Relaxed structures from a DFT study of the Al vacancy on Al-terminated fluorite PtAl2(111)

They can include metastable forms and reference structures, such as a clean host or a free molecule. Learned potentials proposed many of the starting structures, and made any amorphous part.

A slab (Al53Pt27), relaxed in r2SCAN with the first 27 atoms held:
80
Lattice="-6.2638 10.8492 0 -12.5275 0 0 0 0 24" pbc="T T F"
Al -8.352 0 6.5
Al -4.176 0 6.5
Al 0 0 6.5
Al -10.44 3.616 6.5
Al -6.264 3.616 6.5
Al -2.088 3.616 6.5
Al -12.527 7.233 6.5
Al -8.352 7.233 6.5
Al -4.176 7.233 6.5
Pt -12.527 2.411 7.352
Pt -8.352 2.411 7.352
Pt -4.176 2.411 7.352
Pt -14.615 6.027 7.352
Pt -10.44 6.027 7.352
Pt -6.264 6.027 7.352
Pt -16.703 9.644 7.352
Pt -12.527 9.644 7.352
Pt -8.352 9.644 7.352
Al -10.44 1.206 8.205
Al -6.264 1.206 8.205
Al -2.088 1.206 8.205
Al -12.527 4.822 8.205
Al -8.352 4.822 8.205
Al -4.176 4.822 8.205
Al -14.615 8.438 8.205
Al -10.44 8.438 8.205
Al -6.264 8.438 8.205
Al -12.526 2.408 9.88
Al -8.352 2.411 9.884
Al -4.177 2.408 9.88
Al -14.616 6.027 9.889
Al -10.437 6.027 9.88
Al -6.267 6.027 9.88
Al -16.705 9.646 9.88
Al -12.526 9.646 9.88
Al -8.352 9.644 9.858
Pt -10.443 1.203 10.743
Pt -6.261 1.203 10.743
Pt -2.088 1.2 10.741
Pt -12.526 4.821 10.728
Pt -8.352 4.826 10.743
Pt -4.177 4.821 10.728
Pt -14.616 8.44 10.728
Pt -10.435 8.441 10.742
Pt -6.269 8.441 10.741
Al -8.352 0.001 11.545
Al -10.439 3.616 11.545
Al -6.264 3.616 11.545
Al -8.352 7.236 11.548
Al -10.437 10.847 11.548
Al -6.267 10.847 11.548
Al -2.088 3.607 11.554
Al -12.519 7.238 11.554
Al -4.184 7.238 11.554
Al -2.088 1.144 13.299
Al -10.459 1.194 13.287
Al -6.245 1.195 13.287
Al -12.531 4.824 13.263
Al -8.352 4.843 13.287
Al -4.173 4.824 13.263
Al -14.616 8.434 13.263
Al -10.387 8.468 13.3
Al -6.317 8.468 13.299
Pt -12.506 0.013 14.046
Pt -4.198 0.013 14.046
Pt -8.352 7.207 14.046
Pt -8.352 0.004 14.076
Pt -10.437 3.614 14.076
Pt -6.267 3.614 14.076
Pt -2.088 3.611 14.071
Pt -12.523 7.235 14.071
Pt -4.181 7.235 14.071
Al -12.535 2.426 14.674
Al -8.352 2.411 14.673
Al -4.169 2.426 14.674
Al -14.616 6.027 14.683
Al -10.456 6.026 14.674
Al -6.247 6.026 14.674
Al -16.694 9.63 14.674
Al -12.537 9.63 14.674

A slab (Al53Pt27), relaxed in r2SCAN with the first 27 atoms held:
80
Lattice="-6.2638 10.8492 0 -12.5275 0 0 0 0 24" pbc="T T F"
Al -8.352 0 6.5
Al -4.176 0 6.5
Al 0 0 6.5
Al -10.44 3.616 6.5
Al -6.264 3.616 6.5
Al -2.088 3.616 6.5
Al -12.527 7.233 6.5
Al -8.352 7.233 6.5
Al -4.176 7.233 6.5
Pt -12.527 2.411 7.352
Pt -8.352 2.411 7.352
Pt -4.176 2.411 7.352
Pt -14.615 6.027 7.352
Pt -10.44 6.027 7.352
Pt -6.264 6.027 7.352
Pt -16.703 9.644 7.352
Pt -12.527 9.644 7.352
Pt -8.352 9.644 7.352
Al -10.44 1.206 8.205
Al -6.264 1.206 8.205
Al -2.088 1.206 8.205
Al -12.527 4.822 8.205
Al -8.352 4.822 8.205
Al -4.176 4.822 8.205
Al -14.615 8.438 8.205
Al -10.44 8.438 8.205
Al -6.264 8.438 8.205
Al -12.525 2.41 9.879
Al -8.354 2.409 9.879
Al -4.176 2.406 9.876
Al -14.611 6.03 9.876
Al -10.44 6.033 9.877
Al -6.268 6.03 9.876
Al -16.703 9.647 9.879
Al -12.523 9.641 9.877
Al -8.357 9.641 9.877
Pt -10.44 1.206 10.747
Pt -6.261 1.205 10.731
Pt -2.091 1.205 10.731
Pt -12.528 4.825 10.731
Pt -8.351 4.825 10.731
Pt -4.176 4.822 10.733
Pt -14.614 8.436 10.731
Pt -10.44 8.438 10.718
Pt -6.266 8.436 10.731
Al -10.44 3.621 11.539
Al -6.263 3.617 11.539
Al -2.088 3.617 11.539
Al -4.176 7.233 11.539
Al -14.612 10.847 11.539
Al -6.268 10.847 11.539
Al -12.504 7.247 11.558
Al -8.376 7.247 11.558
Al -10.44 10.822 11.558
Al -10.44 1.206 13.287
Al -6.277 1.217 13.261
Al -2.075 1.217 13.261
Al -12.531 4.806 13.261
Al -8.348 4.806 13.261
Al -4.176 4.822 13.264
Al -14.632 8.444 13.261
Al -6.248 8.444 13.261
Pt -4.176 0.04 14.057
Pt -10.44 3.623 14.06
Pt -6.263 3.617 14.073
Pt -2.089 3.617 14.074
Pt -12.562 7.214 14.057
Pt -8.318 7.214 14.058
Pt -4.176 7.232 14.074
Pt -14.61 10.846 14.061
Pt -6.269 10.846 14.06
Al -10.44 6.115 14.551
Al -12.452 9.601 14.552
Al -8.427 9.601 14.551
Al -12.523 2.409 14.691
Al -8.356 2.409 14.691
Al -4.176 2.404 14.674
Al -14.609 6.031 14.674
Al -6.27 6.031 14.674
Al -16.703 9.649 14.691
